Relaxed structures: AlP/Al0.5Ga0.5As0.6875Sb0.3125 on GaAs(001)

Each layer is strained to the substrate's lattice, and an alloy is one quasirandom cell.

A superlattice of the two layers (Al36As18Ga12P24Sb6), relaxed in r2SCAN:
96
Lattice="7.9917 0 0 0 7.9917 0 0 0 33.6594" pbc="T T T"
Al 7.991 0.006 0.549
Al 7.988 3.992 0.544
Al 3.996 0.085 0.664
Al 3.998 3.912 0.656
P 1.97 0.015 1.931
P 6.021 0.015 1.934
P 1.97 3.983 1.925
P 6.021 3.983 1.931
Al 1.991 5.993 3.242
Al 6.001 5.994 3.245
Al 1.972 2 3.269
Al 6.02 2 3.273
P 0.001 1.999 4.615
P 3.995 1.999 4.567
P 0.001 5.994 4.579
P 3.996 5.994 4.562
Al 3.996 0 5.895
Al 0.001 4.004 5.916
Al 3.996 3.998 5.896
Al 0.001 7.985 5.915
P 2.003 3.999 7.23
P 5.99 3.999 7.23
P 2.003 7.99 7.23
P 5.99 7.99 7.23
Al 2.001 1.999 8.553
Al 5.993 1.999 8.553
Al 2.002 5.994 8.556
Al 5.992 5.994 8.557
P 0.002 1.999 9.878
P 3.997 1.999 9.879
P 0.002 5.994 9.878
P 3.996 5.993 9.878
Al 0.002 0 11.204
Al 0.003 3.996 11.206
Al 3.996 3.998 11.203
Al 3.997 7.99 11.199
P 2.003 3.998 12.532
P 5.992 3.999 12.525
P 2.004 7.989 12.526
P 5.991 7.989 12.523
Al 2.01 1.995 13.848
Al 5.986 1.998 13.84
Al 2.002 5.996 13.86
Al 5.994 5.994 13.854
P 7.989 1.991 15.144
P 4.002 1.992 15.185
P 4.001 5.998 15.19
P 7.991 6 15.177
Al 7.982 0.017 16.493
Al 0 3.979 16.465
Ga 3.999 3.995 16.517
Al 4.01 7.99 16.53
As 1.981 0.019 17.912
As 1.976 3.977 17.905
As 6.021 3.971 17.913
As 6.016 0.015 17.962
Ga 1.931 5.991 19.291
Ga 6.076 5.96 19.333
Ga 1.99 2.001 19.369
Al 6.009 2.02 19.4
As 0.02 2.023 20.835
As 3.982 2.03 20.795
As 0.029 5.963 20.817
Sb 3.983 5.977 20.853
Al 0.013 7.982 22.204
Ga 3.998 0.128 22.288
Ga 0.082 3.997 22.322
Ga 3.901 3.882 22.376
Sb 1.995 0.029 23.89
Sb 6.011 0.042 23.885
As 1.993 3.941 23.89
Sb 5.99 3.959 23.889
Ga 2.085 5.893 25.368
Al 1.991 2.087 25.499
Al 5.865 5.996 25.481
Al 6.008 2.002 25.599
As 0.03 2.018 26.969
As 3.972 2.013 26.972
Sb 0.02 5.98 26.95
As 3.95 5.978 26.975
Al 3.964 0.005 28.407
Ga 3.987 3.993 28.438
Al 0.025 0.111 28.47
Al 0.001 3.892 28.5
As 5.984 0.038 29.838
As 2.002 0.041 29.892
As 1.998 3.959 29.898
As 5.986 3.957 29.885
Ga 6.076 6.003 31.235
Ga 1.914 5.996 31.257
Ga 2.021 1.999 31.381
Al 5.972 1.986 31.351
As 4.008 1.995 32.821
As 7.982 1.996 32.772
Sb 4 5.999 32.771
As 7.985 5.998 32.763
